Relaxed structures: amorphous In43Sn40Zr17 oxide

A learned potential made each cell by melting and quenching, and DFT then relaxed it at 0 K.

A cell of the glass, with its volume free (In16O66Sn15Zr6), relaxed in r2SCAN+rVV10:
103
Lattice="11.0748 0 0 0 11.0748 0 0 0 11.0748" pbc="T T T"
O 10.431 7.365 0.213
O 9.713 1.378 0.505
Sn 8.1 2.495 0.467
O 0.364 10.135 0.548
Sn 3.891 10.809 0.644
O 3.253 4.619 0.704
Sn 6.842 7.986 0.708
O 5.836 10.165 0.82
O 0.528 4.585 1.128
O 8.008 6.38 1.174
O 9.124 4.041 1.268
O 3.807 1.589 1.362
O 2.182 7.958 1.486
In 4.654 3.479 1.84
O 6.767 2.963 1.909
O 8.297 9.03 1.896
In 1.936 5.94 1.986
In 10.064 11.063 1.97
O 5.676 5.287 2.11
In 9.615 7.407 2.22
O 5.796 8.166 2.464
O 2.894 10.426 2.478
Sn 7.64 4.796 2.605
O 8.023 0.507 2.679
Zr 10.627 3.621 2.731
O 0.327 1.692 2.788
In 2.386 1.409 2.95
Sn 6.745 9.967 2.904
In 1.409 9.022 3.107
O 0.353 7.236 3.224
O 9.542 5.493 3.266
O 3.347 3.178 3.546
O 10.551 9.795 3.505
O 8.81 3.181 3.733
O 3.136 6.045 3.672
In 5.122 6.556 3.708
O 5.365 0.023 3.789
O 0.881 4.711 3.766
Sn 7.759 1.651 4.304
O 6.863 5.505 4.359
In 3.907 9.895 4.627
O 7.425 9.481 4.74
O 9.001 7.384 4.847
O 6.104 2.476 4.886
O 2.854 0.74 4.954
Sn 2.485 4.325 5.002
Zr 10.941 6.285 5.001
O 2.143 8.956 5.123
O 4.9 8.093 5.258
Zr 9.476 9.377 5.261
O 8.86 0.496 5.447
Sn 4.645 1.533 5.801
O 0.721 3.192 5.838
O 4.233 5.105 5.842
Sn 7.909 5.947 5.943
O 1.635 5.922 6.056
O 10.933 8.049 6.134
O 9.721 5.231 6.305
O 3.2 2.835 6.434
In 3.457 7.012 6.385
O 10.985 10.68 6.359
In 1.408 1.365 6.528
In 6.48 9.271 6.614
O 4.745 10.707 6.553
O 6.981 7.284 7.075
Sn 1.14 9.228 7.092
O 8.643 9.466 7.198
O 8.721 2.552 7.256
O 6.993 4.694 7.318
Sn 9.292 0.536 7.469
In 10.507 3.676 7.487
O 5.36 2.338 7.577
Zr 4.409 4.159 7.694
O 2.873 8.439 7.752
O 2.115 10.954 7.865
O 7.282 0.569 8.075
O 11.03 1.67 8.122
O 4.57 6.292 8.169
Zr 7.133 2.779 8.496
Sn 3.79 10.08 8.532
O 5.647 9.284 8.592
Sn 6.581 6.177 8.766
O 0.349 8.665 8.93
O 2.903 4.224 8.963
In 9.325 8.618 9.101
O 8.494 6.631 9.267
O 9.626 10.767 9.269
O 5.705 4.353 9.428
O 10.983 4.496 9.351
O 4.6 0.332 9.834
Sn 6.588 10.733 9.78
O 8.335 3.709 9.922
In 0.142 0.668 10.122
In 3.908 5.955 10.215
O 7.702 9.146 10.336
O 6.859 1.559 10.364
Zr 1.551 3.968 10.445
O 1.939 6.483 10.379
O 2.897 9.565 10.413
O 5.714 6.999 10.482
In 9.564 5.421 10.639
O 1.495 2.052 10.683
Sn 1.183 8.323 10.807

A cell of the glass, with its volume free (In16O64Sn14Zr6), relaxed in r2SCAN+rVV10:
100
Lattice="10.8607 0 0 0 10.8607 0 0 0 10.8607" pbc="T T T"
O 7.079 3.823 0.074
O 9.834 5.929 0.072
O 7.042 6.363 0.118
O 9.076 8.654 0.181
O 4.319 4.876 0.402
O 2.571 1.668 0.622
In 1.405 3.336 0.854
O 0.765 8.112 0.906
O 1.762 5.467 1.076
O 10.246 3.485 1.243
O 10.674 0.047 1.273
Zr 2.823 8.652 1.348
O 5.635 1.647 1.45
Sn 0.1 6.392 1.699
O 4.059 10.274 1.738
In 9.316 1.635 1.849
O 6.382 8.557 1.846
Sn 6.056 10.551 1.802
In 7.646 4.942 1.906
In 8.479 8.6 2.086
O 3.847 7.091 2.293
In 3.618 1.481 2.412
O 8.018 10.765 2.37
In 3.887 4.953 2.565
O 9.003 6.482 2.578
O 7.789 2.987 2.672
O 2.444 3.382 2.729
O 5.995 5.522 3.015
O 1.95 9.001 3.184
Sn 5.601 7.446 3.324
In 0.629 10.582 3.404
O 4.727 2.865 3.644
O 0.679 6.495 3.633
O 10.408 1.518 3.688
O 9.758 9.079 3.651
O 5.891 0.272 3.899
Sn 6.591 2.353 4.145
O 2.595 0.796 4.177
O 7.264 8.146 4.349
In 8.128 10.252 4.547
In 9.778 7.12 4.59
O 4.414 8.376 4.568
O 3.485 5.188 4.735
In 2.954 3.061 4.896
In 2.198 7.816 4.902
O 8.861 4.078 5.04
O 8.091 1.36 5.093
Zr 4.612 10.27 5.367
Zr 9.889 2.444 5.47
O 0.54 10.177 5.479
O 6.252 3.311 5.878
O 1.235 2.437 5.988
O 0.329 7.695 6.195
O 2.943 9.6 6.246
O 4.048 1.183 6.297
O 6.123 6.038 6.321
O 8.835 6.445 6.313
O 8.597 9.398 6.379
Zr 1.868 0.427 6.511
In 7.138 7.863 6.529
Sn 4.218 5.549 6.631
Zr 7.775 4.595 6.717
O 3.055 7.117 6.707
O 5.963 9.678 6.663
O 10.287 0.875 6.97
O 0.401 4.629 6.952
O 3.42 3.728 7.073
Sn 10.355 9.548 7.197
O 8.792 2.955 7.315
In 5.249 2.398 7.528
Sn 10.696 6.347 7.666
Sn 1.443 3.292 7.995
O 1.2 9.802 8.231
O 2.147 1.426 8.369
O 6.376 4.05 8.359
In 2.805 8.41 8.382
O 7.01 1.135 8.451
Sn 9.135 1.413 8.556
O 8.837 5.428 8.632
O 9.969 7.964 8.616
O 4.361 5.866 8.729
O 7.041 8.008 8.664
In 6.251 9.951 8.761
O 1.451 6.67 8.877
O 4.14 10.046 8.898
O 9.594 10.424 9.093
O 10.676 2.704 9.19
O 4.715 1.975 9.557
O 2.069 3.989 9.748
Sn 8.499 7.182 9.819
Sn 3.175 0.641 9.896
Sn 5.819 5.138 9.948
In 9.339 3.985 10.205
Sn 2.788 5.817 10.151
O 3.36 7.712 10.424
Sn 6.527 1.835 10.487
O 8.583 1.836 10.559
Zr 0.019 9.697 10.557
O 2.052 10.033 10.729
O 6.517 10.633 10.702

A cell of the glass, with its volume free (In16O66Sn15Zr6), relaxed in r2SCAN+rVV10:
103
Lattice="10.9851 0 0 0 10.9851 0 0 0 10.9851" pbc="T T T"
Zr 9.385 0.53 0.024
O 6.964 8.442 0.081
Sn 0.34 6.283 0.307
O 2.847 1.887 0.493
Sn 1.32 3.212 0.65
O 4.097 7.423 0.613
O 4.721 10.717 0.58
O 9.673 7.417 0.859
O 10.732 4.525 1.103
O 7.962 10.434 1.166
O 2.331 10.116 1.257
O 10.462 10.275 1.34
O 8.841 2.002 1.4
Sn 6.016 7.243 1.368
O 5.781 2.997 1.682
In 6.889 1.208 1.773
In 3.307 5.771 1.81
O 1.48 6.821 1.867
O 0.344 2.11 1.983
Sn 9.107 8.989 2.099
In 3.909 2.271 2.351
O 2.564 3.894 2.423
O 5.359 5.634 2.369
In 0.968 0.171 2.464
Sn 9.77 3.415 2.493
O 8.184 4.642 2.521
Sn 3.921 10.04 2.504
O 7.622 7.619 2.66
O 5.306 8.623 2.793
O 5.268 0.533 3.028
Sn 6.415 4.117 3.318
O 2.752 0.824 3.406
O 10.229 7.91 3.518
O 8.43 10.042 3.731
In 8.751 6.271 3.849
O 7.318 2.065 3.899
O 10.507 5.04 3.892
In 0.995 6.608 3.858
O 2.88 9.336 4.101
O 3.124 6.099 4.206
O 4.767 3.322 4.252
O 9.821 2.662 4.384
In 6.725 8.907 4.37
O 0.254 10.809 4.401
In 9.062 0.81 4.641
O 7.09 5.375 4.864
In 5.676 1.396 5.025
Zr 2.994 4.097 5.134
O 1.533 2.77 5.206
In 10.359 9.064 5.342
Zr 2.249 0.06 5.433
O 8.318 7.748 5.468
O 1.06 7.805 5.569
In 3.362 7.778 5.563
O 6.068 10.425 5.63
Sn 10.848 3.868 5.654
O 1.33 5.283 5.841
O 3.767 1.315 5.992
O 5.557 7.853 6.056
O 9.215 10.563 6.259
Sn 7.109 6.58 6.592
O 3.364 9.64 6.576
O 9.82 5.279 6.875
O 6.167 2.053 7.024
O 3.696 3.956 6.981
O 1.101 0.154 7.075
O 10.357 2.721 7.268
Sn 5.181 9.773 7.342
Zr 0.768 6.635 7.418
O 2.768 7.034 7.624
O 10.671 8.433 7.642
O 6.386 5.204 7.697
Sn 4.256 2.091 7.811
In 8.786 9.547 7.948
O 7.891 7.601 8.228
O 6.929 10.457 8.245
Sn 0.493 1.457 8.424
O 0.917 4.87 8.444
In 7.567 1.622 8.459
O 2.375 2.26 8.692
Zr 9.914 4.218 8.745
O 4.439 0.315 8.815
O 9.486 0.737 8.877
In 2.868 4.417 8.932
O 5.175 8.589 8.959
O 8.019 3.588 9.173
O 4.872 3.137 9.431
In 0.55 9.239 9.429
Zr 6.17 4.648 9.518
O 2.638 9.392 9.516
O 4.346 5.747 9.554
Sn 3.535 7.583 9.553
O 9.877 6.017 9.718
O 1.286 7.267 9.808
O 10.949 2.791 10.013
O 9.409 9.28 9.957
O 0.832 0.25 10.08
Sn 8.405 7.343 10.185
In 6.212 10.175 10.253
Sn 3.003 0.121 10.48
O 7.314 1.014 10.456
O 2.104 4.918 10.925
O 7.017 5.942 10.895

A cell of the glass, with its volume free (In16O64Sn14Zr6), relaxed in r2SCAN+rVV10:
100
Lattice="10.9343 0 0 0 10.9343 0 0 0 10.9343" pbc="T T T"
O 10.772 6.406 0.072
O 5.982 8.646 0.088
O 8.66 8.825 0.222
O 5.05 5.221 0.271
Sn 1.015 10.735 0.351
In 4.059 9.451 0.531
Sn 1.296 3.305 1.083
Sn 6.961 4.82 1.079
O 6.049 3.015 1.206
Sn 10.336 8.05 1.161
O 4.805 0.374 1.398
O 0.647 1.458 1.499
In 4.023 6.298 1.691
Sn 7.251 8.359 1.657
In 6.807 1.138 1.76
O 10.644 9.943 1.796
O 2.378 10.227 1.798
O 2.261 5.013 1.87
O 10.711 4.159 2.131
O 3.241 2.66 2.2
O 6.397 6.66 2.204
O 4.006 8.185 2.3
O 7.023 10.067 2.539
O 8.928 7.602 2.593
O 0.658 7.398 2.725
Sn 3.473 0.746 2.842
O 9.058 1.485 2.829
O 7.739 4.421 2.909
O 4.865 5.055 3.256
Zr 10.775 0.368 3.378
Sn 0.763 5.454 3.362
In 2.515 8.744 3.573
In 9.385 3.391 3.661
Sn 3.3 4.019 3.742
O 1.842 1.028 4.007
O 6.335 1.331 3.981
In 6.691 5.735 4.113
O 4.05 10.317 4.132
O 1.372 3.593 4.247
O 2.488 5.973 4.312
In 10.059 8.103 4.3
O 9.227 9.997 4.325
O 0.767 9.571 4.388
Zr 7.301 10.376 4.549
O 10.11 5.285 4.57
O 10.713 1.413 5.175
O 3.76 2.783 5.28
O 6.304 8.955 5.369
Sn 6.797 2.387 5.604
O 7.838 6.536 5.631
O 2.93 8.349 5.645
O 8.676 3.06 5.672
Zr 1.679 2.151 5.793
O 6.036 4.274 5.761
O 0.07 7.417 5.996
In 4.491 9.649 6.044
O 7.75 0.611 6.22
In 2.394 6.45 6.39
In 1.117 9.387 6.497
In 9.734 5.855 6.605
O 2.461 0.107 6.774
Sn 9.572 1.395 6.823
O 2.165 4.369 6.806
O 4.362 5.852 7.029
Sn 4.313 3.725 7.066
O 5.681 2.011 7.205
In 6.63 5.807 7.188
O 10.398 10.453 7.263
O 0.273 2.501 7.41
O 2.905 2.379 7.879
O 5.021 10.336 7.926
O 8.405 5.055 8.025
O 1.774 7.913 7.962
O 0.129 5.495 8.422
Sn 3.477 0.549 8.505
O 8.457 1.813 8.452
O 5.999 7.256 8.512
Sn 6.694 0.739 8.744
Zr 1.38 3.731 8.714
O 7.686 9.906 8.712
O 9.201 7.584 8.793
O 5.147 4.157 8.855
In 9.794 9.661 9.072
O 2.502 5.335 9.426
In 4.448 6.153 9.357
Sn 7.385 8.103 9.606
O 4.969 1.288 9.681
Zr 1.396 7.03 9.657
Zr 9.395 5.353 9.813
O 10.575 0.463 10
O 2.68 10.566 10.077
O 10.874 3.555 10.273
In 9.256 2.032 10.447
O 2.467 2.859 10.446
O 0.528 8.851 10.486
O 3.245 7.523 10.61
O 7.532 0.906 10.741
In 4.56 3.063 10.714
O 7.749 6.324 10.767
O 8.411 3.908 10.906

A cell of the glass, with its volume free (In16O66Sn15Zr6), relaxed in r2SCAN+rVV10:
103
Lattice="11.0033 0 0 0 11.0033 0 0 0 11.0033" pbc="T T T"
O 5.634 7.57 0.058
In 7.604 8.413 0.094
O 6.137 10.24 0.243
O 0.496 9.269 0.308
O 1.932 3.099 0.361
O 7.812 1.449 0.468
O 2.592 0.666 0.565
O 10.941 0.681 0.623
In 6.582 3.747 0.825
O 3.491 9.036 0.828
O 0.067 6.006 0.997
O 4.974 2.401 1.1
In 1.374 7.636 1.117
O 10.598 3.103 1.418
Sn 4.339 6.756 1.35
O 8.573 9.809 1.363
O 7.859 7.126 1.74
O 5.154 5.023 1.814
O 8.27 4.307 1.89
Sn 10.428 10.166 1.912
Sn 3.724 10.683 1.939
Zr 1.29 1.993 2.014
Zr 7.254 0.211 2.171
In 9.542 6.111 2.406
O 2.694 7.014 2.525
O 10.831 8.345 2.74
O 5.421 0.016 2.788
In 4.204 3.408 2.801
O 2.177 3.776 2.839
O 0.911 0.039 3.009
O 5.079 7.738 2.981
O 7.122 2.073 3.148
Zr 9.152 2.959 3.098
O 9.32 0.67 3.166
O 3.174 1.35 3.18
Sn 6.979 7.584 3.504
O 7.304 9.54 3.746
O 3.277 9.664 3.653
O 0.206 2.49 3.86
O 10.049 4.708 3.877
O 6.703 5.787 4.339
O 0.796 6.394 4.299
O 8.922 7.212 4.344
Zr 1.168 4.527 4.419
Sn 3.336 7.685 4.355
O 5.071 3.62 4.686
O 3.308 5.671 4.743
Sn 0.031 0.708 4.774
Sn 10.872 8.03 4.82
Sn 3.423 0.184 4.922
Sn 6.484 2.268 5.091
O 8.326 3.337 5.056
O 10.252 9.93 5.282
O 1.766 8.543 5.414
In 8.171 10.069 5.478
In 8.445 5.479 5.571
Sn 5.112 5.489 5.666
O 4.962 7.585 5.726
O 1.795 0.955 5.763
O 5.01 1.045 5.755
O 7.805 0.96 5.97
O 1.099 4.071 6.385
O 10.428 1.641 6.472
O 3.646 10.045 6.586
O 10.335 7.364 6.668
O 6.721 3.023 6.983
O 6.796 5.852 7.005
O 7.995 8.78 7.005
Zr 8.759 2.522 7.101
O 9.36 4.59 7.309
O 4.251 4.907 7.407
In 1.328 2.286 7.484
In 2.182 8.884 7.492
In 0.329 5.686 7.616
In 6.206 7.832 7.599
In 4.493 0.472 7.827
O 2.025 6.881 7.825
O 3.176 2.003 8.374
Zr 9.57 8.486 8.388
In 5.632 3.743 8.51
O 0.387 9.566 8.494
O 5.829 9.948 8.647
O 4.391 7.626 8.69
O 8.463 1.528 8.826
Sn 3.272 5.831 9.001
O 1.503 4.667 9.137
O 0.49 1.432 9.226
In 8.55 5.441 9.17
O 10.236 6.739 9.209
O 7.739 7.394 9.238
O 5.566 1.588 9.328
O 2.985 10.101 9.262
O 8.588 9.862 9.661
Sn 7.125 0.314 9.776
O 9.93 3.933 9.908
O 7.113 4.212 9.896
O 4.309 4.38 10.002
Sn 4.597 9.071 10.126
Sn 1.172 10.746 10.082
In 3.654 2.386 10.433
In 9.701 1.969 10.535
Sn 0.56 4.441 10.908
O 2.844 6.575 10.899
